Relaxed structures from a DFT study of C (Fd-3m); in biaxial tension in (111)

They can include metastable forms, forms that only their symmetry keeps from distorting, and reference structures, such as a clean host or a free molecule. Many lattices were held, and may come from another functional.

The crystal (C), relaxed in r2SCAN with its biaxial tensile strain held at 0.8% and its other strains free:
{"group": "R-3m", "cell": {"a": 2.536, "c": 6.159}, "sites": [["C", "6c", 0, 0, 0.125]]}

The crystal (C), relaxed in r2SCAN with its biaxial tensile strain held at 2% and its other strains free:
{"group": "R-3m", "cell": {"a": 2.567, "c": 6.152}, "sites": [["C", "6c", 0, 0, 0.1251]]}

The crystal (C), relaxed in r2SCAN with its biaxial tensile strain held at 4% and its other strains free:
{"group": "R-3m", "cell": {"a": 2.617, "c": 6.143}, "sites": [["C", "6c", 0, 0, 0.125]]}

The crystal (C), relaxed in r2SCAN with its biaxial tensile strain held at 6% and its other strains free:
{"group": "R-3m", "cell": {"a": 2.667, "c": 6.133}, "sites": [["C", "6c", 0, 0, 0.125]]}

The crystal (C), relaxed in r2SCAN with its biaxial tensile strain held at 8% and its other strains free:
{"group": "R-3m", "cell": {"a": 2.717, "c": 6.125}, "sites": [["C", "6c", 0, 0, 0.3752]]}

The crystal (C), relaxed in r2SCAN with its biaxial tensile strain held at 10% and its other strains free:
{"group": "R-3m", "cell": {"a": 2.768, "c": 6.117}, "sites": [["C", "6c", 0, 0, 0.1246]]}

The crystal (C), relaxed in r2SCAN with its biaxial tensile strain held at 12% and its other strains free:
{"group": "R-3m", "cell": {"a": 2.818, "c": 6.11}, "sites": [["C", "6c", 0, 0, 0.1244]]}

The crystal (C), relaxed in r2SCAN with its biaxial tensile strain held at 14% and its other strains free:
{"group": "R-3m", "cell": {"a": 2.868, "c": 6.103}, "sites": [["C", "6c", 0, 0, 0.1241]]}

The crystal (C), relaxed in r2SCAN with its biaxial tensile strain held at 16% and its other strains free:
{"group": "R-3m", "cell": {"a": 2.919, "c": 6.097}, "sites": [["C", "6c", 0, 0, 0.3762]]}

The crystal (C), relaxed in r2SCAN with its biaxial tensile strain held at 18% and its other strains free:
{"group": "R-3m", "cell": {"a": 2.969, "c": 6.091}, "sites": [["C", "6c", 0, 0, 0.1235]]}

The crystal (C), relaxed in r2SCAN with its biaxial tensile strain held at 22% and its other strains free:
{"group": "R-3m", "cell": {"a": 3.07, "c": 6.078}, "sites": [["C", "6c", 0, 0, 0.1227]]}

The crystal (C), relaxed in r2SCAN with its biaxial tensile strain held at 24% and its other strains free:
{"group": "R-3m", "cell": {"a": 3.12, "c": 6.07}, "sites": [["C", "6c", 0, 0, 0.3777]]}

The crystal (C), relaxed in r2SCAN with its biaxial tensile strain held at 26% and its other strains free:
{"group": "R-3m", "cell": {"a": 3.17, "c": 6.063}, "sites": [["C", "6c", 0, 0, 0.1219]]}

The crystal (C), relaxed in r2SCAN with its biaxial tensile strain held at 20% and its other strains free:
{"group": "R-3m", "cell": {"a": 3.019, "c": 6.084}, "sites": [["C", "6c", 0, 0, 0.1231]]}

The crystal (C), relaxed in PBEsol with its biaxial tensile strain held at 0.8% and its other strains free:
{"group": "R-3m", "cell": {"a": 2.533, "c": 6.151}, "sites": [["C", "6c", 0, 0, 0.1251]]}

The crystal (C), relaxed in PBEsol with its biaxial tensile strain held at 2% and its other strains free:
{"group": "R-3m", "cell": {"a": 2.564, "c": 6.143}, "sites": [["C", "6c", 0, 0, 0.1252]]}

The crystal (C), relaxed in PBEsol with its biaxial tensile strain held at 4% and its other strains free:
{"group": "R-3m", "cell": {"a": 2.614, "c": 6.132}, "sites": [["C", "6c", 0, 0, 0.3748]]}

The crystal (C), relaxed in PBEsol with its biaxial tensile strain held at 6% and its other strains free:
{"group": "R-3m", "cell": {"a": 2.664, "c": 6.121}, "sites": [["C", "6c", 0, 0, 0.1252]]}

The crystal (C), relaxed in PBEsol with its biaxial tensile strain held at 8% and its other strains free:
{"group": "R-3m", "cell": {"a": 2.714, "c": 6.111}, "sites": [["C", "6c", 0, 0, 0.1251]]}

The crystal (C), relaxed in PBEsol with its biaxial tensile strain held at 10% and its other strains free:
{"group": "R-3m", "cell": {"a": 2.765, "c": 6.103}, "sites": [["C", "6c", 0, 0, 0.125]]}

The crystal (C), relaxed in PBEsol with its biaxial tensile strain held at 12% and its other strains free:
{"group": "R-3m", "cell": {"a": 2.815, "c": 6.095}, "sites": [["C", "6c", 0, 0, 0.1248]]}

The crystal (C), relaxed in PBEsol with its biaxial tensile strain held at 14% and its other strains free:
{"group": "R-3m", "cell": {"a": 2.865, "c": 6.088}, "sites": [["C", "6c", 0, 0, 0.1246]]}

The crystal (C), relaxed in PBEsol with its biaxial tensile strain held at 16% and its other strains free:
{"group": "R-3m", "cell": {"a": 2.915, "c": 6.081}, "sites": [["C", "6c", 0, 0, 0.3757]]}

The crystal (C), relaxed in PBEsol with its biaxial tensile strain held at 18% and its other strains free:
{"group": "R-3m", "cell": {"a": 2.966, "c": 6.074}, "sites": [["C", "6c", 0, 0, 0.124]]}

The crystal (C), relaxed in PBEsol with its biaxial tensile strain held at 22% and its other strains free:
{"group": "R-3m", "cell": {"a": 3.066, "c": 6.06}, "sites": [["C", "6c", 0, 0, 0.1233]]}

The crystal (C), relaxed in PBEsol with its biaxial tensile strain held at 24% and its other strains free:
{"group": "R-3m", "cell": {"a": 3.117, "c": 6.053}, "sites": [["C", "6c", 0, 0, 0.3771]]}

The crystal (C), relaxed in PBEsol with its biaxial tensile strain held at 26% and its other strains free:
{"group": "R-3m", "cell": {"a": 3.167, "c": 6.045}, "sites": [["C", "6c", 0, 0, 0.1225]]}

The crystal (C), relaxed in PBEsol with its biaxial tensile strain held at 20% and its other strains free:
{"group": "R-3m", "cell": {"a": 3.016, "c": 6.067}, "sites": [["C", "6c", 0, 0, 0.1236]]}

The crystal (C), relaxed in RPBE with its biaxial tensile strain held at 0.8% and its other strains free:
{"group": "R-3m", "cell": {"a": 2.557, "c": 6.21}, "sites": [["C", "6c", 0, 0, 0.125]]}

The crystal (C), relaxed in RPBE with its biaxial tensile strain held at 2% and its other strains free:
{"group": "R-3m", "cell": {"a": 2.588, "c": 6.203}, "sites": [["C", "6c", 0, 0, 0.1251]]}

The crystal (C), relaxed in RPBE with its biaxial tensile strain held at 4% and its other strains free:
{"group": "R-3m", "cell": {"a": 2.639, "c": 6.193}, "sites": [["C", "6c", 0, 0, 0.1251]]}

The crystal (C), relaxed in RPBE with its biaxial tensile strain held at 6% and its other strains free:
{"group": "R-3m", "cell": {"a": 2.689, "c": 6.183}, "sites": [["C", "6c", 0, 0, 0.1251]]}

The crystal (C), relaxed in RPBE with its biaxial tensile strain held at 8% and its other strains free:
{"group": "R-3m", "cell": {"a": 2.74, "c": 6.175}, "sites": [["C", "6c", 0, 0, 0.1249]]}

The crystal (C), relaxed in RPBE with its biaxial tensile strain held at 10% and its other strains free:
{"group": "R-3m", "cell": {"a": 2.791, "c": 6.168}, "sites": [["C", "6c", 0, 0, 0.1246]]}

The crystal (C), relaxed in RPBE with its biaxial tensile strain held at 12% and its other strains free:
{"group": "R-3m", "cell": {"a": 2.842, "c": 6.162}, "sites": [["C", "6c", 0, 0, 0.1244]]}

The crystal (C), relaxed in RPBE with its biaxial tensile strain held at 14% and its other strains free:
{"group": "R-3m", "cell": {"a": 2.892, "c": 6.156}, "sites": [["C", "6c", 0, 0, 0.1241]]}

The crystal (C), relaxed in RPBE with its biaxial tensile strain held at 16% and its other strains free:
{"group": "R-3m", "cell": {"a": 2.943, "c": 6.15}, "sites": [["C", "6c", 0, 0, 0.1237]]}

The crystal (C), relaxed in RPBE with its biaxial tensile strain held at 18% and its other strains free:
{"group": "R-3m", "cell": {"a": 2.994, "c": 6.145}, "sites": [["C", "6c", 0, 0, 0.1234]]}

The crystal (C), relaxed in RPBE with its biaxial tensile strain held at 22% and its other strains free:
{"group": "R-3m", "cell": {"a": 3.095, "c": 6.134}, "sites": [["C", "6c", 0, 0, 0.1226]]}

The crystal (C), relaxed in RPBE with its biaxial tensile strain held at 24% and its other strains free:
{"group": "R-3m", "cell": {"a": 3.146, "c": 6.128}, "sites": [["C", "6c", 0, 0, 0.3779]]}

The crystal (C), relaxed in RPBE with its biaxial tensile strain held at 20% and its other strains free:
{"group": "R-3m", "cell": {"a": 3.045, "c": 6.14}, "sites": [["C", "6c", 0, 0, 0.123]]}
